Relaxed structures from a DFT study of Cu on Al's site in In3AlAs4 (P-43m)

They can include metastable forms and reference structures, such as a clean host or a free molecule. Learned potentials proposed many of the starting structures, and made any amorphous part.

A periodic cell (Al5As24CuIn18), relaxed in DD-RSH-CAM:
48
Lattice="-5.9727 -5.9727 5.9727 -5.9727 5.9727 5.9727 -5.9727 0 -11.9455" pbc="T T T"
As -7.465 1.438 -7.394
In -8.994 -3.081 -5.972
Al -6.026 -0.007 -5.991
In -8.986 3.075 -5.988
As -7.45 -1.458 -4.568
As -4.598 1.436 -4.582
As -10.535 1.486 -4.563
As -10.514 -4.682 -4.519
In -14.857 -0.051 -3.053
In -11.937 -3.074 -3.007
In -5.988 -2.984 -2.998
In -8.99 0.006 -3.02
In -3.05 0.014 -3.044
In -11.951 3.066 -3.006
As -10.536 -1.445 -1.458
As -13.361 1.431 -1.471
As -4.574 -1.415 -1.447
As -7.416 1.409 -1.444
As -10.512 4.557 -1.408
In -8.974 -2.979 -0.003
Al -11.942 0.004 -0.008
Al -5.996 -0.004 0.012
In -8.962 2.967 -0.001
As -13.363 -1.413 1.445
As -10.513 1.413 1.443
As -7.419 4.562 1.41
As -7.407 -1.452 1.456
As -1.467 -1.287 1.468
As -4.583 1.435 1.461
In -5.999 -3.076 3.003
In -11.946 -2.979 2.995
In -14.886 0.01 3.043
In -8.943 0.008 3.018
In -5.974 3.07 3
In -3.085 -0.027 3.053
As -7.431 -4.679 4.527
As -4.612 -1.496 4.595
As -10.491 -1.448 4.567
As -13.343 1.441 4.58
As -7.394 1.488 4.561
In -8.947 -3.075 5.956
Al -11.913 0.002 5.988
Al -5.982 0.024 5.975
In -8.94 3.079 5.98
Cu -5.985 5.955 5.972
As -7.354 -1.497 7.347
As -10.465 1.439 7.399
As -10.502 -1.293 10.495

A periodic cell (Al5As24CuIn18, charge +1, net moment 1 μB), relaxed in DD-RSH-CAM:
48
Lattice="-5.9727 -5.9727 5.9727 -5.9727 5.9727 5.9727 -5.9727 0 -11.9455" pbc="T T T"
As -7.44 1.437 -7.402
In -8.976 -3.04 -5.975
Al -6.01 0.001 -5.983
In -8.976 3.038 -5.981
As -10.538 -4.635 -4.556
As -7.433 -1.441 -4.56
As -4.571 1.434 -4.563
As -10.527 1.47 -4.556
In -11.951 -3.04 -3.009
In -5.987 -2.985 -2.997
In -8.976 0.005 -3.002
In -3.03 -0.015 -3.019
In -11.938 3.034 -2.998
As -10.531 -1.439 -1.45
As -13.378 1.431 -1.46
As -4.574 -1.421 -1.434
As -7.406 1.418 -1.435
As -10.519 4.561 -1.417
In -8.972 -2.98 -0.004
Al -11.947 0.009 -0.015
Al -5.987 0.004 0.017
In -8.964 2.972 -0.004
As -13.364 -1.418 1.428
As -7.407 -1.445 1.447
As -10.521 1.42 1.434
As -7.409 4.562 1.416
As -1.483 -1.345 1.465
As -4.565 1.436 1.456
In -11.946 -2.981 2.992
In -5.985 -3.042 3.003
In -14.901 -0.011 3.011
In -8.955 0.004 3
In -3.063 -0.016 3.044
In -5.983 3.037 2.993
As -7.407 -4.636 4.559
As -4.598 -1.472 4.589
As -10.502 -1.437 4.558
As -13.366 1.438 4.559
As -7.402 1.471 4.551
In -8.955 -3.04 5.971
Al -11.928 0.006 5.975
Al -5.984 0.025 5.976
In -8.956 3.034 5.968
Cu -5.991 5.898 5.981
As -7.37 -1.467 7.36
As -10.496 1.433 7.407
In -8.908 -0.034 8.903
As -10.51 -1.324 10.507

A periodic cell (Al5As24CuIn18, charge -1, net moment 1 μB), relaxed in HSE06:
48
Lattice="-5.9727 -5.9727 5.9727 -5.9727 5.9727 5.9727 -5.9727 0 -11.9455" pbc="T T T"
As -7.39 -1.335 -10.499
As -7.441 1.423 -7.406
In -9.003 -3.064 -5.956
Al -11.947 0.007 -5.969
Al -6.002 -0.007 -5.987
In -8.975 3.034 -6.008
As -7.433 -1.454 -4.556
As -4.575 1.437 -4.569
As -10.532 -4.654 -4.537
As -10.523 1.467 -4.55
In -11.932 -3.057 -3.016
In -5.975 -2.973 -2.985
In -14.898 -0.053 -3.015
In -8.981 0 -3.007
In -3.004 0.037 -3.017
In -11.968 3.036 -2.996
As -10.539 -1.441 -1.455
As -13.371 1.429 -1.452
As -4.535 -1.416 -1.438
As -16.478 -1.335 -1.411
As -7.407 1.422 -1.444
As -10.505 4.542 -1.415
In -8.972 -2.97 -0.006
Al -11.949 0.005 0
Al -5.973 0.004 0.004
In -8.946 2.98 0.008
As -13.378 -1.422 1.44
As -7.403 -1.432 1.439
As -10.507 1.43 1.442
As -4.551 1.434 1.443
As -7.399 4.549 1.433
In -11.942 -2.971 2.986
In -6.022 -3.048 3.006
In -14.915 0.021 3.017
In -8.937 0.016 3.007
In -3.034 -0.047 3.009
In -5.921 3.046 3.012
As -7.408 -4.635 4.546
As -7.387 1.474 4.549
As -4.584 -1.475 4.567
As -10.505 -1.426 4.556
As -13.357 1.446 4.567
In -8.941 -3.044 5.924
Al -11.924 0.016 5.993
In -8.922 3.051 6.004
Cu -5.986 5.957 5.963
As -7.381 -1.475 7.37
As -10.48 1.444 7.413
